Relaxed crystal structures

ZnBeSi2N4 (P21), relaxed in HSE06:
{"group": "P2_1", "cell": {"a": 6.015, "b": 4.832, "c": 5.12, "beta": 90.26}, "sites": [["Zn", "2a", 0.6306, 0, 0.087], ["Be", "2a", 0.8763, -0.0044, 0.5912], ["Si", "2a", 0.1196, 0.0015, 0.0831], ["Si", "2a", 0.3685, -0.001, 0.5734], ["N", "2a", 0.0985, 0.3614, 0.0934], ["N", "2a", 0.3794, 0.3598, 0.5383], ["N", "2a", 0.6509, 0.4154, 0.0999], ["N", "2a", 0.8685, 0.373, 0.5962]]}

Ag2BeSiTe4 (I-4), relaxed in HSE06:
{"group": "I-4", "cell": {"a": 6.264, "c": 11.441}, "sites": [["Ag", "2a", 0, 0, 0], ["Ag", "2c", 0, 0.5, 0.25], ["Be", "2b", 0, 0, 0.5], ["Si", "2d", 0, 0.5, 0.75], ["Te", "8g", 0.2084, 0.2463, 0.6208]]}

Ba2Si5N8 (Pmn21), relaxed in HSE06:
{"group": "Pmn2_1", "cell": {"a": 5.772, "b": 6.957, "c": 9.375}, "sites": [["Ba", "2a", 0, 0.1198, 0], ["Ba", "2a", 0, 0.1427, 0.3686], ["Si", "2a", 0, 0.5803, 0.9077], ["Si", "2a", 0, 0.6, 0.4715], ["Si", "2a", 0, 0.9473, 0.6909], ["Si", "4b", 0.2493, 0.6644, 0.1891], ["N", "2a", 0, 0.4229, 0.6033], ["N", "2a", 0, 0.582, 0.0978], ["N", "2a", 0, 0.8017, 0.8396], ["N", "2a", 0, 0.8242, 0.5331], ["N", "4b", 0.2388, 0.0941, 0.6987], ["N", "4b", 0.2471, 0.5543, 0.3615]]}

Ag2MgSiTe4 (I-42m), relaxed in HSE06:
{"group": "I-42m", "cell": {"a": 6.291, "c": 12.696}, "sites": [["Ag", "4d", 0, 0.5, 0.25], ["Mg", "2a", 0, 0, 0], ["Si", "2b", 0, 0, 0.5], ["Te", "8i", 0.2285, 0.2285, 0.3815]]}

Ag2MgSiTe4 (I-4), relaxed in HSE06:
{"group": "I-4", "cell": {"a": 6.4, "c": 12.276}, "sites": [["Ag", "2a", 0, 0, 0], ["Ag", "2c", 0, 0.5, 0.25], ["Mg", "2b", 0, 0, 0.5], ["Si", "2d", 0, 0.5, 0.75], ["Te", "8g", 0.2288, 0.2715, 0.632]]}
